Relaxed crystal structures

Y5C (P-6m2), relaxed in r2SCAN:
{"group": "P-6m2", "cell": {"a": 3.594, "c": 15.147}, "sites": [["Y", "1a", 0, 0, 0], ["Y", "2h", "1/3", "2/3", 0.1919], ["Y", "2i", "2/3", "1/3", 0.4062], ["C", "1d", "1/3", "2/3", 0.5]]}

Y5C (P63/mmc), relaxed in r2SCAN:
{"group": "P6_3/mmc", "cell": {"a": 3.624, "c": 29.986}, "sites": [["C", "2a", 0, 0, 0], ["Y", "4f", "1/3", "2/3", 0.0449], ["Y", "4e", 0, 0, 0.153], ["Y", "2c", "1/3", "2/3", 0.25]]}

Y5C (C2/m), relaxed in r2SCAN:
{"group": "C2/m", "cell": {"a": 12.284, "b": 3.707, "c": 8.96, "beta": 122.05}, "sites": [["C", "2a", 0, 0, 0], ["Y", "4i", 0.1977, 0, 0.2914], ["Y", "4i", 0.588, 0, 0.9081], ["Y", "2c", 0, 0, 0.5]]}

Y5C (C2/m), relaxed in r2SCAN:
{"group": "C2/m", "cell": {"a": 6.376, "b": 18.314, "c": 6.367, "beta": 109.39}, "sites": [["C", "4g", 0, 0.1016, 0], ["Y", "4i", 0.2299, 0, 0.2306], ["Y", "8j", 0.2339, 0.1936, 0.2403], ["Y", "8j", 0.2382, 0.1006, 0.7692]]}

Y5C (I4/m), relaxed in r2SCAN:
{"group": "I4/m", "cell": {"a": 8.258, "c": 5.098}, "sites": [["C", "2a", 0, 0, 0], ["Y", "2b", 0, 0, 0.5], ["Y", "8h", 0.2819, 0.085, 0]]}

Y5C (C2/m), relaxed in r2SCAN:
{"group": "C2/m", "cell": {"a": 6.316, "b": 18.288, "c": 6.016, "beta": 89.81}, "sites": [["C", "4g", 0, 0.1011, 0], ["Y", "4i", 0.1585, 0, 0.2271], ["Y", "8j", 0.1585, 0.1948, 0.2371], ["Y", "8j", 0.6869, 0.1008, 0.2393]]}

Y5C (P-3m1), relaxed in r2SCAN:
{"group": "P-3m1", "cell": {"a": 3.628, "c": 89.827}, "sites": [["Y", "2d", "2/3", "1/3", 0.0192], ["C", "2d", "1/3", "2/3", 0.0341], ["Y", "2c", 0, 0, 0.049], ["Y", "2d", "1/3", "2/3", 0.0874], ["C", "2c", 0, 0, 0.1023], ["Y", "2d", "2/3", "1/3", 0.1173], ["Y", "2c", 0, 0, 0.1557], ["C", "2d", "2/3", "1/3", 0.1705], ["Y", "2d", "1/3", "2/3", 0.1856], ["Y", "2d", "2/3", "1/3", 0.2216], ["Y", "2d", "1/3", "2/3", 0.254], ["Y", "2d", "2/3", "1/3", 0.2871], ["Y", "2d", "1/3", "2/3", 0.3197], ["Y", "2d", "2/3", "1/3", 0.3525], ["Y", "2d", "1/3", "2/3", 0.3853], ["Y", "2d", "2/3", "1/3", 0.418], ["Y", "2d", "1/3", "2/3", 0.4508], ["Y", "2d", "2/3", "1/3", 0.4836]]}

Y5C (C2/m), relaxed in r2SCAN:
{"group": "C2/m", "cell": {"a": 31.301, "b": 3.651, "c": 6.001, "beta": 89.42}, "sites": [["C", "4i", 0.1991, 0, 0.0035], ["Y", "4i", 0.1364, 0, 0.2462], ["Y", "4i", 0.332, 0, 0.2214], ["Y", "4i", 0.5342, 0, 0.2434], ["Y", "4i", 0.7332, 0, 0.2247], ["Y", "4i", 0.935, 0, 0.2526]]}

Y5C (R-3m), relaxed in r2SCAN:
{"group": "R-3m", "cell": {"a": 3.627, "c": 179.525}, "sites": [["Y", "6c", 0, 0, 0.0245], ["Y", "6c", 0, 0, 0.0768], ["Y", "6c", 0, 0, 0.1092], ["Y", "6c", 0, 0, 0.142], ["Y", "6c", 0, 0, 0.1749], ["Y", "6c", 0, 0, 0.2076], ["Y", "6c", 0, 0, 0.2404], ["Y", "6c", 0, 0, 0.2746], ["Y", "6c", 0, 0, 0.3237], ["Y", "6c", 0, 0, 0.3771], ["C", "6c", 0, 0, 0.0512], ["C", "6c", 0, 0, 0.3504]]}
